Relaxed point defects in ZnSnP2 (Cm)

Each is one defect in a periodic cell, named by the atoms that it adds and removes. Nearby atoms may have rearranged, and its site needn't be the most stable one. Unless it was free, the lattice is the bulk crystal's, which may come from another functional.

One Zn vacancy (P32Sn16Zn15), relaxed in r2SCAN:
63
Lattice="1.2187 8.0132 -6.8133 2.4374 0 -13.6266 -10.8359 16.0265 -13.6189" pbc="T T T"
Sn -7.702 22.096 -30.605
P -7.144 20.042 -29.232
P -4.128 18.036 -27.768
P -7.846 18.03 -26.072
P -7.847 22.044 -26.101
Sn -5.359 17.966 -25.603
P -4.937 16.026 -23.983
Sn -2.39 16.026 -23.859
Sn -2.325 12.025 -23.837
Sn -8.921 17.97 -23.792
Sn -8.93 22.029 -23.837
P -1.724 14.037 -22.438
P -8.185 16.026 -22.388
P -8.363 20.025 -22.419
Zn 0.637 10.015 -22.026
Zn -6.007 12.059 -22.003
Zn -6.007 19.994 -22.003
P -5.354 14.102 -21.015
P -5.354 17.951 -21.015
Zn -3.081 14.037 -20.451
Zn 3.592 8.013 -20.408
Zn -3.057 10.016 -20.436
P -2.445 8.013 -19.287
P -2.455 12.028 -19.296
P -9.066 18.023 -19.288
P -9.065 22.036 -19.258
Sn 0.04 12.02 -18.852
Sn -6.569 14.016 -18.878
Sn -6.569 18.037 -18.878
Sn 0.041 8.013 -18.842
P 0.583 6.008 -17.351
P 0.583 10.018 -17.351
P -6.068 16.026 -17.356
P -6.075 12.012 -17.336
Sn -3.544 12.015 -17.023
Sn -10.149 18.037 -17.024
P -2.942 10.003 -15.625
P -2.938 14.022 -15.621
P -9.583 16.026 -15.607
Zn -0.584 6.012 -15.227
Zn -0.584 10.014 -15.227
Zn -7.225 16.026 -15.221
P 0.082 4.009 -14.168
P 0.101 8.013 -14.183
P -6.566 14.017 -14.141
Zn 2.417 8.013 -13.686
Zn 2.375 4.002 -13.604
Zn -4.299 10.003 -13.638
Zn -4.276 14.024 -13.623
P -3.645 8.013 -12.482
P -3.673 12.012 -12.483
Sn -1.155 8.013 -12.046
Sn -1.178 12.019 -12.038
Sn -7.796 14.087 -11.976
P -0.636 6.01 -10.54
P -0.636 10.016 -10.54
P -7.293 12.028 -10.523
Sn -4.753 8.013 -10.22
P -4.157 10.017 -8.807
Zn -1.801 6.012 -8.399
P -1.136 4.004 -7.355
P -1.134 8.013 -7.348
Zn 1.156 4.011 -6.79
